Relaxed crystal structures

CsNiCl3 (P63/mmc), relaxed in PBE:
{"group": "P6_3/mmc", "cell": {"a": 7.361, "c": 5.998}, "sites": [["Cs", "2c", "1/3", "2/3", 0.25], ["Ni", "2a", 0, 0, 0], ["Cl", "6h", 0.8512, 0.7024, 0.25]]}

CsCrI3 (P63/mmc), relaxed in PBE:
{"group": "P6_3/mmc", "cell": {"a": 8.277, "c": 6.919}, "sites": [["Cs", "2c", "1/3", "2/3", 0.25], ["Cr", "2a", 0, 0, 0], ["I", "6h", 0.8399, 0.6798, 0.25]]}

CsCrI3 (Pbcn), relaxed in PBE:
{"group": "Pbcn", "cell": {"a": 8.384, "b": 14.197, "c": 7.098}, "sites": [["Cs", "4c", 0, 0.3396, 0.25], ["Cr", "4a", 0, 0, 0], ["I", "4c", 0, 0.849, 0.25], ["I", "8d", 0.2419, 0.0852, 0.2957]]}

Cs3SnCl (P63/mmc), relaxed in PBE:
{"group": "P6_3/mmc", "cell": {"a": 9.132, "c": 7.54}, "sites": [["Sn", "2c", "1/3", "2/3", 0.25], ["Cl", "2a", 0, 0, 0], ["Cs", "6h", 0.823, 0.646, 0.25]]}

Cs3SnTe (P63/mmc), relaxed in PBE:
{"group": "P6_3/mmc", "cell": {"a": 9.349, "c": 9.639}, "sites": [["Sn", "2c", "1/3", "2/3", 0.25], ["Te", "2a", 0, 0, 0], ["Cs", "6h", 0.8335, 0.667, 0.25]]}

CsCoI3 (P63/mmc), relaxed in PBE:
{"group": "P6_3/mmc", "cell": {"a": 8.259, "c": 6.778}, "sites": [["Cs", "2c", "1/3", "2/3", 0.25], ["Co", "2a", 0, 0, 0], ["I", "6h", 0.8439, 0.6878, 0.25]]}

CsCoBr3 (P63/mmc), relaxed in PBE:
{"group": "P6_3/mmc", "cell": {"a": 7.716, "c": 6.362}, "sites": [["Cs", "2c", "1/3", "2/3", 0.25], ["Co", "2a", 0, 0, 0], ["Br", "6h", 0.8464, 0.6928, 0.25]]}
